Relaxed surfaces of BeSi2Mg (P42/nmc)

Miller indices refer to the conventional cell with roughly a = 7.3 Å, c = 8.9 Å. A slab's termination, or an adsorbate's site, needn't be the most stable one. Unless it was free, the lattice is the bulk crystal's, which may come from another functional.

A (100) slab (16 Be, 16 Mg and 32 Si atoms), relaxed in r2SCAN:
64
Lattice="7.4984 0 0 0 8.962 0 0 0 29.102" pbc="T T F"
Mg 0 3.527 7.714
Si 3.749 6.296 7.703
Si 0 6.119 7.846
Mg 1.88 7.879 8.464
Mg 5.618 7.879 8.464
Be 1.965 5.253 8.622
Be 5.533 5.253 8.622
Si 2.558 3.119 8.678
Si 4.94 3.119 8.678
Si 1.182 1.293 9.113
Si 6.317 1.293 9.113
Si 3.749 6.002 10.132
Si 0 5.494 10.228
Be 2.165 4.412 10.609
Be 5.334 4.412 10.609
Mg 3.749 1.853 10.849
Be 1.692 0.005 10.979
Be 5.806 0.005 10.979
Mg 0 2.926 11.049
Si 3.749 8.089 11.337
Si 0 7.583 11.4
Si 2.41 3.498 12.638
Si 5.089 3.498 12.638
Si 1.32 1.317 12.734
Si 6.179 1.317 12.734
Mg 2.006 6.257 12.654
Mg 5.493 6.257 12.654
Si 0 7.609 14.026
Si 3.749 8.022 14.02
Mg 3.749 1.753 14.417
Be 1.724 8.956 14.458
Be 5.774 8.956 14.458
Be 2.025 4.487 14.644
Be 5.473 4.487 14.644
Mg 0 2.729 14.685
Si 0 5.421 15.082
Si 3.749 5.834 15.076
Si 2.429 3.164 16.368
Si 5.069 3.164 16.368
Mg 1.743 7.186 16.448
Mg 5.755 7.186 16.448
Si 1.339 0.983 16.464
Si 6.159 0.983 16.464
Si 3.749 5.86 17.702
Si 0 5.354 17.765
Mg 3.749 1.555 18.053
Be 2.057 4.476 18.123
Be 5.441 4.476 18.123
Mg 0 2.628 18.253
Be 1.584 0.069 18.493
Be 5.914 0.069 18.493
Si 3.749 7.949 18.874
Si 0 7.441 18.97
Si 2.568 3.188 19.989
Si 4.931 3.188 19.989
Si 1.191 1.362 20.424
Si 6.308 1.362 20.424
Be 1.784 8.19 20.48
Be 5.714 8.19 20.48
Mg 1.869 5.564 20.638
Mg 5.63 5.564 20.638
Si 3.749 7.324 21.256
Mg 3.749 0.954 21.387
Si 0 7.147 21.399

A (110) slab (16 Be, 16 Mg and 32 Si atoms), relaxed in r2SCAN with the first 28 atoms held:
64
Lattice="8.962 0 0 0 10.6044 0 0 0 24.9244" pbc="T T F"
Si 3.536 1.708 10.755
Si 8.017 3.595 10.755
Si 0.945 7.01 10.755
Si 5.426 8.897 10.755
Mg 6.246 1.402 11.061
Mg 1.765 3.901 11.061
Mg 7.197 6.704 11.061
Mg 2.716 9.203 11.061
Si 1.366 0.936 11.526
Si 5.847 4.366 11.526
Si 3.115 6.238 11.526
Si 7.596 9.669 11.526
Be 0 2.424 12.462
Be 4.481 2.878 12.462
Be 4.481 7.726 12.462
Be 0 8.18 12.462
Si 7.596 0.936 13.398
Si 3.115 4.366 13.398
Si 5.847 6.238 13.398
Si 1.366 9.669 13.398
Mg 2.716 1.402 13.864
Mg 7.197 3.901 13.864
Mg 1.765 6.704 13.864
Mg 6.246 9.203 13.864
Si 5.426 1.708 14.17
Si 0.945 3.595 14.17
Si 8.017 7.01 14.17
Si 3.536 8.897 14.17
Si 1.866 4.231 7.905
Si 2.738 9.359 8.105
Si 5.259 1.597 8.448
Si 8.137 7.02 8.45
Mg 1.808 1.267 8.523
Mg 2.775 6.695 8.469
Be 0.032 3.358 8.552
Mg 6.854 9.74 8.642
Mg 6.554 4.512 8.667
Si 7.631 1.774 8.825
Si 5.761 7.258 8.88
Si 3.834 3.501 9.038
Si 0.644 8.864 9.06
Be 0.254 5.254 9.37
Be 4.277 10.459 9.466
Be 8.781 0.137 10.027
Be 4.642 5.453 10.007
Be 0.005 0 14.905
Be 4.423 5.398 14.884
Be 4.497 0.028 15.261
Be 0.07 5.221 15.422
Si 1.03 1.726 16.015
Si 5.45 3.677 16.01
Si 3.38 7.134 15.95
Si 7.843 8.891 15.979
Mg 2.683 3.849 16.499
Be 4.936 1.597 16.562
Be 8.437 6.829 16.582
Be 4.025 9.137 16.615
Mg 5.883 7.074 16.828
Mg 1.413 8.914 16.784
Si 2.97 0.65 16.891
Mg 7.539 2.018 16.969
Si 7.409 4.719 16.969
Si 1.509 6.14 17.042
Si 5.979 10.077 16.962

A (210) slab (32 Be, 32 Mg and 64 Si atoms), relaxed in r2SCAN with the first 48 atoms held:
128
Lattice="8.962 0 0 0 16.767 0 0 0 27.724" pbc="T T F"
Mg 1.765 0.79 11.601
Mg 1.765 9.27 11.793
Si 5.847 1.085 12.19
Si 8.017 9.463 12.18
Si 0.945 3.837 12.294
Be 4.481 7.617 12.32
Si 1.366 12.23 12.289
Mg 7.197 3.45 12.488
Be 0 15.713 12.464
Mg 6.246 11.641 12.584
Be 4.481 16.144 12.607
Si 3.115 2.861 12.782
Be 0 7.473 12.751
Si 3.536 11.254 12.777
Si 5.426 5.627 12.891
Si 7.596 14.006 12.881
Mg 2.716 5.82 13.278
Mg 2.716 14.3 13.47
Si 7.596 6.115 13.867
Si 5.426 14.494 13.857
Si 3.115 0.493 13.966
Si 3.536 8.867 13.971
Be 0 12.647 13.997
Be 4.481 3.976 14.141
Mg 6.246 8.48 14.164
Be 0 4.407 14.284
Mg 7.197 16.671 14.26
Be 4.481 12.504 14.428
Si 1.366 7.891 14.459
Si 0.945 16.284 14.454
Si 5.847 2.269 14.558
Si 8.017 10.657 14.567
Mg 1.765 10.851 14.955
Mg 1.765 2.563 15.147
Si 8.017 2.757 15.534
Si 5.847 11.145 15.544
Si 1.366 5.523 15.643
Si 0.945 13.897 15.647
Be 4.481 0.91 15.674
Be 0 9.007 15.817
Mg 7.197 13.51 15.841
Mg 6.246 4.934 15.937
Be 4.481 9.437 15.961
Be 0 0.767 16.104
Si 3.536 4.547 16.131
Si 3.115 12.921 16.135
Si 7.596 7.299 16.234
Si 5.426 15.687 16.244
Si 8.333 4.546 7.112
Si 3.402 5.857 7.094
Mg 5.807 5.106 7.169
Si 5.801 15.597 7.481
Si 0.603 12.563 7.567
Si 1.637 4.41 7.713
Mg 7.008 13.352 7.804
Si 7.873 6.763 7.977
Be 8.135 8.869 7.97
Si 2.27 14.116 7.968
Mg 1.426 7.523 8.082
Mg 1.133 16.499 8.068
Be 3.901 7.778 8.323
Be 3.832 16.069 8.33
Mg 5.787 1.291 8.561
Si 1.414 2.276 8.76
Si 6.097 8.066 8.835
Si 0.675 10.379 8.786
Be 4.378 14.176 8.852
Si 7.66 16.111 9.004
Be 8.334 1.473 9.062
Si 7.355 3.546 9.196
Be 0.105 5.237 9.226
Be 4.483 6.063 9.26
Si 2.928 9.488 9.296
Be 0.124 14.236 9.278
Mg 6.955 10.549 9.439
Si 3.334 1.118 9.494
Si 5.403 12.527 9.84
Mg 2.58 12.25 9.862
Mg 2.706 4.171 10.199
Si 5.455 4.448 10.412
Be 0.059 2.712 10.573
Si 3.107 7.272 10.586
Si 7.686 12.957 10.632
Si 3.441 15.581 10.591
Be 4.447 10.643 10.724
Mg 7.245 6.617 10.902
Be -0.001 11.107 10.907
Mg 6.064 15.119 10.928
Be 4.511 2.431 11.03
Si 0.976 6.179 11.095
Si 1.338 14.576 11.103
Si 7.98 0.592 11.215
Si 5.83 8.937 11.226
Mg 2.704 15.929 16.57
Mg 2.803 7.344 16.891
Si 5.483 7.865 17.145
Si 7.599 16.169 17.195
Si 3.456 2.275 17.319
Be 0.03 5.858 17.356
Mg 6.238 1.784 17.469
Be 4.65 13.904 17.533
Mg 7.501 10.004 17.595
Si 2.85 10.851 17.615
Si 1.344 1.233 17.73
Si 1.007 9.255 17.707
Be 0.085 14.554 17.696
Si 8.038 3.886 17.934
Be 4.614 5.876 17.926
Si 5.999 12.048 17.94
Be 4.873 9.934 18.173
Si 8.275 12.616 18.698
Mg 2.133 13.312 18.661
Si 5.863 4.247 18.784
Be 0.852 11.093 18.814
Mg 1.785 4.002 18.903
Si 0.999 7.192 19.004
Si 1.566 15.908 19.028
Be 8.759 2.1 19.079
Si 3.904 15.396 19.113
Mg 7.27 6.457 19.188
Be 4.461 2.631 19.301
Mg 6.644 14.599 19.277
Si 7.371 0.369 19.492
Si 5.011 7.798 19.557
Si 3.082 6.267 19.659
Si 5.035 0.519 19.787
Mg 2.735 9.124 19.793
Mg 2.309 1.358 20.29

A (201) slab (24 Be, 24 Mg and 48 Si atoms), relaxed in r2SCAN with the first 38 atoms held:
96
Lattice="7.4984 0 0 0 19.4293 0 0 0 24.5274" pbc="T T F"
Mg 1.982 2.868 10.351
Mg 5.516 2.868 10.351
Mg 3.749 7.684 10.45
Mg 0 8.644 10.619
Mg 1.767 13.46 10.718
Mg 5.731 13.46 10.718
Mg 0 18.276 10.817
Be 2.035 10.293 11.251
Be 5.463 10.293 11.251
Si 0 11.311 11.265
Si 3.749 11.704 11.418
Be 2.035 0.455 11.547
Be 5.463 0.455 11.547
Si 1.334 15.96 11.764
Si 6.164 15.96 11.764
Si 1.324 6.634 11.926
Si 6.175 6.634 11.926
Si 0 3.603 12.093
Si 0 1.18 12.262
Si 3.749 3.987 12.265
Si 3.749 1.564 12.435
Si 2.426 17.962 12.601
Si 5.073 17.962 12.601
Si 2.415 8.636 12.764
Si 5.084 8.636 12.764
Be 1.714 4.712 12.98
Be 5.784 4.712 12.98
Si 0 12.892 13.11
Si 3.749 13.285 13.262
Be 1.714 14.303 13.276
Be 5.784 14.303 13.276
Mg 3.749 6.32 13.71
Mg 1.982 11.136 13.81
Mg 5.516 11.136 13.81
Mg 3.749 15.952 13.909
Mg 0 16.912 14.078
Mg 1.767 2.299 14.177
Mg 5.731 2.299 14.177
Mg 1.826 5.092 7.462
Mg 5.673 5.092 7.462
Si 0 3.159 7.649
Mg 0 0.563 7.787
Mg 0 10.039 7.778
Be 1.996 2.211 7.875
Be 5.502 2.211 7.875
Si 3.749 3.462 8.067
Si 1.234 7.56 8.193
Si 6.264 7.56 8.193
Si 1.226 17.764 8.463
Si 6.273 17.764 8.463
Si 2.524 9.426 8.854
Si 4.975 9.426 8.854
Si 0 12.462 8.888
Si 0 14.743 8.977
Si 2.466 0.365 9.112
Si 5.032 0.365 9.112
Si 3.749 12.697 9.068
Be 1.92 11.443 9.168
Be 5.578 11.443 9.168
Si 3.749 14.992 9.233
Be 1.773 15.869 9.484
Be 5.725 15.869 9.484
Si 0 4.571 9.727
Si 3.749 5.029 9.898
Be 1.706 6.012 9.867
Be 5.792 6.012 9.867
Mg 3.749 17.521 10.216
Mg 0 7.075 14.312
Si 0 0.137 14.63
Be 2.043 18.584 14.661
Be 5.455 18.584 14.661
Si 3.749 0.596 14.801
Be 1.976 8.728 15.044
Be 5.522 8.728 15.044
Si 0 9.605 15.294
Si 1.283 4.802 15.415
Si 6.216 4.802 15.415
Be 1.829 13.154 15.359
Be 5.67 13.154 15.359
Si 0 11.899 15.46
Si 3.749 9.853 15.55
Si 3.749 12.134 15.639
Si 1.226 15.17 15.674
Si 6.273 15.17 15.674
Si 2.523 6.832 16.065
Si 4.975 6.832 16.065
Si 2.515 17.036 16.335
Si 4.984 17.036 16.335
Si 0 1.704 16.46
Be 1.753 2.956 16.653
Be 5.746 2.956 16.653
Mg 3.749 4.604 16.741
Mg 3.749 14.557 16.75
Si 3.749 2.008 16.878
Mg 1.924 0.075 17.065
Mg 5.575 0.075 17.065

A (110) slab (32 Be, 32 Mg and 64 Si atoms), relaxed in r2SCAN:
128
Lattice="8.962 0 0 0 21.2088 0 0 0 25.3782" pbc="T T F"
Be 3.619 15.972 8.007
Be 8.1 21.144 8.007
Si 0.659 1.506 8.425
Si 5.14 14.401 8.425
Si 3.395 18.064 8.425
Si 7.876 19.051 8.425
Mg 2.335 3.555 8.466
Mg 6.816 12.352 8.466
Mg 5.866 17.155 8.485
Mg 1.385 19.961 8.485
Mg 6.855 7.261 8.684
Mg 2.374 8.645 8.684
Be 8.421 16.911 8.743
Be 3.94 20.204 8.743
Mg 6.854 2.11 8.832
Si 5.142 4.324 8.846
Si 4.059 6.369 8.809
Si 8.54 9.537 8.809
Si 0.661 11.582 8.846
Mg 2.373 13.797 8.832
Si 2.892 0.863 9.085
Si 7.496 4.741 9.102
Si 1.727 6.003 9.115
Si 6.208 9.904 9.115
Si 3.015 11.166 9.102
Si 7.373 15.044 9.085
Si 1.659 16.466 9.057
Si 6.14 20.649 9.057
Be 4.336 2.442 9.964
Be 8.887 3.064 9.981
Be 0.378 7.681 9.974
Be 4.859 8.225 9.974
Be 4.406 12.843 9.981
Be 8.817 13.465 9.964
Be 0.24 18.179 10.139
Be 4.721 18.937 10.139
Si 5.808 0.993 11.037
Si 1.41 4.399 11.002
Si 7.863 6.313 11.022
Si 3.382 9.594 11.022
Si 5.891 11.508 11.002
Si 1.327 14.914 11.037
Si 7.697 16.702 11.02
Si 3.216 20.413 11.02
Mg 1.67 1.548 11.367
Mg 6.268 4.071 11.442
Mg 3.002 6.679 11.413
Mg 7.483 9.228 11.413
Mg 1.787 11.836 11.442
Mg 6.151 14.359 11.367
Mg 2.892 17.268 11.357
Mg 7.373 19.847 11.357
Si 7.957 1.856 11.717
Si 3.476 14.051 11.717
Si 5.611 17.665 11.737
Si 1.13 19.45 11.737
Si 3.546 3.614 11.768
Si 5.713 7.07 11.769
Si 1.232 8.837 11.769
Si 8.027 12.293 11.768
Be 0.145 5.342 12.54
Be 4.626 10.565 12.54
Be 4.527 0.06 12.585
Be 0.046 15.847 12.585
Be 0.046 0.06 12.794
Be 4.626 5.342 12.838
Be 0.145 10.565 12.838
Be 4.527 15.847 12.794
Si 8.027 3.614 13.61
Si 1.232 7.07 13.609
Si 5.713 8.837 13.609
Si 3.546 12.293 13.61
Si 1.13 17.665 13.641
Si 5.611 19.45 13.641
Si 3.476 1.856 13.661
Si 7.957 14.051 13.661
Mg 1.787 4.071 13.936
Mg 6.268 11.836 13.936
Mg 6.151 1.548 14.011
Mg 7.483 6.679 13.965
Mg 3.002 9.228 13.965
Mg 1.67 14.359 14.011
Mg 7.373 17.268 14.021
Mg 2.892 19.847 14.021
Si 1.327 0.993 14.341
Si 5.808 14.914 14.341
Si 5.891 4.399 14.376
Si 3.382 6.313 14.357
Si 7.863 9.594 14.357
Si 1.41 11.508 14.376
Si 3.216 16.702 14.358
Si 7.697 20.413 14.358
Be 4.721 18.179 15.24
Be 0.24 18.937 15.24
Be 8.817 2.442 15.414
Be 4.406 3.064 15.397
Be 4.859 7.681 15.404
Be 0.378 8.225 15.404
Be 8.887 12.843 15.397
Be 4.336 13.465 15.414
Si 7.373 0.863 16.294
Si 3.015 4.741 16.276
Si 6.208 6.003 16.263
Si 1.727 9.904 16.263
Si 7.496 11.166 16.276
Si 2.892 15.044 16.294
Si 6.14 16.466 16.321
Si 1.659 20.649 16.321
Mg 2.373 2.11 16.546
Si 0.661 4.324 16.532
Si 5.142 11.582 16.532
Mg 6.854 13.797 16.546
Si 8.54 6.369 16.569
Si 4.059 9.537 16.569
Be 3.94 16.911 16.635
Be 8.421 20.204 16.635
Mg 2.374 7.261 16.694
Mg 6.855 8.645 16.694
Mg 6.816 3.555 16.912
Mg 2.335 12.352 16.912
Mg 1.385 17.155 16.893
Mg 5.866 19.961 16.893
Si 5.14 1.506 16.953
Si 0.659 14.401 16.953
Si 7.876 18.064 16.953
Si 3.395 19.051 16.953
Be 8.1 15.972 17.372
Be 3.619 21.144 17.372
